Relaxed structures: Fm-3m CaF2(110) on F-43m InAs(110)

4 cells of CaF2(110) on 3 of InAs(110), with [1-10] along [1-1-2]; the film is strained by −2.9% and −2.9% in the plane and +2.6% along its normal. The learned potential PET-MAD placed the film on the substrate, for up to three pairs of terminations. DFT then relaxed up to 6 Å on each side of the interface, with the rest of the substrate held and the rest of the film rigid, and the same atoms of each slab alone.

The interface (33 As, 40 Ca, 80 F and 33 In atoms), relaxed in r2SCAN+rVV10:
186
Lattice="4.3047 6.0877 0 -8.6093 6.0877 0 0 0 56" pbc="T T F"
As -2.147 1.722 6.8
As -6.452 7.81 6.8
As -2.147 7.81 6.8
In 0.003 0.433 7.532
In -4.302 6.521 7.532
In 0.003 6.521 7.532
In -2.143 3.034 9.111
In -6.447 9.122 9.111
In -2.143 9.122 9.111
As -4.296 4.554 9.234
As 0.009 4.554 9.234
As -4.296 10.642 9.234
As -2.148 1.553 11.327
As -6.453 7.641 11.327
As -2.148 7.641 11.327
In 0.003 0.021 11.386
In -4.301 6.109 11.386
In 0.003 6.109 11.386
In -2.152 3.044 13.503
In 2.152 3.044 13.503
As -4.305 4.566 13.503
As 0 4.566 13.503
In -2.152 9.132 13.503
As -4.305 10.653 13.503
In 0 0 15.656
As -2.152 1.522 15.656
In -4.305 6.088 15.656
In 0 6.088 15.656
As -6.457 7.61 15.656
As -2.152 7.61 15.656
In -2.152 3.044 17.808
In 2.152 3.044 17.808
As -4.305 4.566 17.808
As 0 4.566 17.808
In -2.152 9.132 17.808
As -4.305 10.653 17.808
In 0 0 19.96
As -2.152 1.522 19.96
In -4.305 6.088 19.96
In 0 6.088 19.96
As -6.457 7.61 19.96
As -2.152 7.61 19.96
In -2.152 3.044 22.113
In 2.152 3.044 22.113
As -4.305 4.566 22.113
As 0 4.566 22.113
In -2.152 9.132 22.113
As -4.305 10.653 22.113
In 0.015 6.111 24.22
As -2.124 1.529 24.266
In -4.277 6.079 24.272
As -6.437 7.6 24.254
As -2.136 7.638 24.295
In -4.284 12.157 24.275
As 0.05 4.512 26.336
As -4.273 4.548 26.444
As -4.279 10.631 26.433
In -2.122 3.02 26.451
In -6.401 9.054 26.454
In -2.131 9.109 26.515
In 0.022 6.499 27.989
In -4.23 6.47 28.246
In 0.036 0.189 28.41
As -2.12 1.665 28.697
As -6.421 7.806 28.75
As -2.07 7.798 28.829
F -4.061 11.197 30.244
F -4.337 6.537 31.14
Ca -4.342 8.857 31.364
F 0.003 3.571 31.479
F -2.134 5.054 31.485
Ca -6.484 5.88 31.488
F -0.005 8.097 31.537
Ca -2.169 2.786 31.573
F 2.172 6.517 31.609
F -2.337 9.769 31.632
Ca -0.024 5.843 31.66
F -6.367 8.067 31.788
Ca -3.283 5.843 33.315
F -7.693 6.476 33.342
F -3.384 8.088 33.345
F -5.283 9.842 33.277
Ca 1.022 2.826 33.397
F -3.29 3.566 33.449
F -5.432 5.185 33.415
Ca -1.161 8.917 33.366
F -1.143 2.115 33.509
F -1.134 6.622 33.48
F 0.966 5.091 33.554
Ca 3.076 5.936 33.572
F -6.542 8.175 35.309
Ca -4.374 8.914 35.339
F -2.23 9.666 35.337
Ca -2.254 2.866 35.423
F -0.071 3.58 35.437
F -2.277 5.141 35.38
Ca -6.528 5.87 35.37
Ca -0.121 5.882 35.444
F -4.366 6.631 35.392
F 2.05 6.658 35.448
F -0.121 8.186 35.404
F -4.415 11.22 35.442
F -1.187 2.09 37.356
Ca 0.984 2.838 37.357
F -3.302 3.586 37.356
F -5.491 5.134 37.356
F 0.966 5.134 37.356
Ca -3.321 5.882 37.357
Ca 3.136 5.882 37.357
F -7.606 6.63 37.356
F -1.149 6.63 37.356
F -3.339 8.178 37.356
Ca -1.169 8.926 37.357
F -5.454 9.674 37.356
Ca -2.245 2.838 39.326
F -0.073 3.586 39.325
F -2.263 5.134 39.326
Ca -6.549 5.882 39.326
Ca -0.092 5.882 39.326
F -4.378 6.63 39.325
F 2.079 6.63 39.325
F -6.567 8.178 39.326
F -0.11 8.178 39.326
Ca -4.397 8.926 39.326
F -2.226 9.674 39.325
F -4.415 11.222 39.326
F -1.187 2.09 41.295
Ca 0.984 2.838 41.296
F -3.302 3.586 41.295
F -5.491 5.134 41.295
F 0.966 5.134 41.295
Ca -3.321 5.882 41.296
Ca 3.136 5.882 41.296
F -7.606 6.63 41.295
F -1.149 6.63 41.295
F -3.339 8.178 41.295
Ca -1.169 8.926 41.296
F -5.454 9.674 41.295
Ca -2.245 2.838 43.265
F -0.073 3.586 43.264
F -2.263 5.134 43.264
Ca -6.549 5.882 43.265
Ca -0.092 5.882 43.265
F -4.378 6.63 43.264
F 2.079 6.63 43.264
F -6.567 8.178 43.264
F -0.11 8.178 43.264
Ca -4.397 8.926 43.265
F -2.226 9.674 43.264
F -4.415 11.222 43.264
F -1.186 2.091 45.242
Ca 0.986 2.837 45.214
F -3.296 3.583 45.242
F -5.49 5.135 45.242
F 0.967 5.135 45.242
Ca -3.319 5.881 45.214
Ca 3.138 5.881 45.214
F -7.601 6.627 45.242
F -1.144 6.627 45.242
F -3.338 8.179 45.242
Ca -1.167 8.925 45.214
F -5.448 9.671 45.242
F -0.074 3.588 47.182
F -2.256 5.131 47.179
F -4.379 6.632 47.182
F 2.078 6.632 47.182
F -6.56 8.175 47.179
F -0.103 8.175 47.179
F -2.226 9.676 47.182
F -4.408 11.219 47.179
Ca -2.242 2.837 47.276
Ca -6.546 5.881 47.276
Ca -0.089 5.881 47.276
Ca -4.394 8.925 47.276
Ca 0.99 2.837 49.015
Ca -3.314 5.881 49.015
Ca 3.143 5.881 49.015
Ca -1.162 8.925 49.015
F -1.135 2.058 49.197
F -3.336 3.614 49.196
F -5.44 5.102 49.197
F 1.017 5.102 49.197
F -7.641 6.658 49.196
F -1.184 6.658 49.196
F -3.288 8.146 49.197
F -5.489 9.702 49.196

The strained slab of Fm-3m CaF2(110) alone (40 Ca and 80 F atoms), relaxed in r2SCAN+rVV10:
120
Lattice="4.3047 6.0877 0 -8.6093 6.0877 0 0 0 32" pbc="T T F"
F -0.082 3.585 7.138
F -2.189 5.074 7.138
F -4.386 6.628 7.137
F 2.071 6.628 7.137
F -6.493 8.118 7.138
F -0.037 8.119 7.137
F -2.233 9.672 7.137
F -4.342 11.162 7.138
Ca -2.212 2.808 7.302
Ca -6.517 5.852 7.302
Ca -0.06 5.852 7.302
Ca -4.364 8.896 7.302
Ca -3.289 5.852 9.05
Ca 3.168 5.852 9.05
Ca -1.137 8.896 9.049
F -1.151 2.057 9.141
Ca 1.015 2.808 9.05
F -3.275 3.559 9.14
F -5.455 5.101 9.141
F 1.002 5.101 9.141
F -7.58 6.603 9.14
F -1.123 6.603 9.14
F -3.303 8.145 9.141
F -5.427 9.647 9.14
Ca -2.215 2.808 11.105
F -0.042 3.556 11.075
F -2.234 5.105 11.076
Ca -6.519 5.852 11.105
Ca -0.062 5.853 11.105
F -4.347 6.599 11.076
F 2.11 6.599 11.076
F -6.538 8.149 11.076
F -0.081 8.149 11.076
Ca -4.367 8.896 11.105
F -2.195 9.643 11.076
F -4.386 11.193 11.076
F -1.158 2.061 13.047
Ca 1.012 2.809 13.048
F -3.273 3.557 13.047
F -5.463 5.105 13.047
F 0.994 5.105 13.047
Ca -3.292 5.852 13.048
Ca 3.165 5.852 13.048
F -7.578 6.601 13.047
F -1.121 6.601 13.047
F -3.31 8.149 13.047
Ca -1.14 8.896 13.048
F -5.426 9.644 13.047
Ca -2.216 2.809 15.017
F -0.045 3.557 15.016
F -2.234 5.105 15.016
Ca -6.521 5.852 15.017
Ca -0.064 5.852 15.017
F -4.349 6.601 15.016
F 2.108 6.601 15.016
F -6.539 8.149 15.016
F -0.082 8.149 15.016
Ca -4.369 8.896 15.017
F -2.197 9.644 15.016
F -4.386 11.193 15.016
F -1.158 2.061 16.985
Ca 1.012 2.809 16.986
F -3.273 3.557 16.985
F -5.463 5.105 16.985
F 0.994 5.105 16.985
Ca -3.292 5.852 16.986
Ca 3.165 5.852 16.986
F -7.578 6.601 16.985
F -1.121 6.601 16.985
F -3.31 8.149 16.985
Ca -1.14 8.896 16.986
F -5.426 9.644 16.985
Ca -2.216 2.809 18.956
F -0.045 3.557 18.954
F -2.234 5.105 18.955
Ca -6.521 5.852 18.956
Ca -0.064 5.852 18.956
F -4.349 6.601 18.954
F 2.108 6.601 18.954
F -6.539 8.149 18.955
F -0.082 8.149 18.955
Ca -4.369 8.896 18.956
F -2.197 9.644 18.954
F -4.386 11.193 18.955
F -1.157 2.062 20.932
Ca 1.014 2.808 20.904
F -3.267 3.554 20.933
F -5.462 5.106 20.932
F 0.995 5.106 20.932
Ca -3.29 5.851 20.904
Ca 3.167 5.851 20.904
F -7.572 6.597 20.933
F -1.115 6.597 20.933
F -3.309 8.15 20.932
Ca -1.138 8.895 20.904
F -5.42 9.641 20.933
F -0.045 3.559 22.873
F -2.227 5.102 22.87
F -4.35 6.602 22.873
F 2.107 6.602 22.873
F -6.532 8.146 22.87
F -0.075 8.146 22.87
F -2.198 9.646 22.873
F -4.379 11.19 22.87
Ca -2.213 2.808 22.966
Ca -6.518 5.851 22.966
Ca -0.061 5.851 22.966
Ca -4.365 8.895 22.966
Ca 1.019 2.808 24.706
Ca -3.286 5.851 24.706
Ca 3.171 5.851 24.706
Ca -1.133 8.895 24.706
F -1.107 2.029 24.887
F -3.308 3.585 24.887
F -5.411 5.073 24.887
F 1.046 5.073 24.887
F -7.612 6.629 24.887
F -1.155 6.629 24.887
F -3.259 8.117 24.887
F -5.46 9.672 24.887
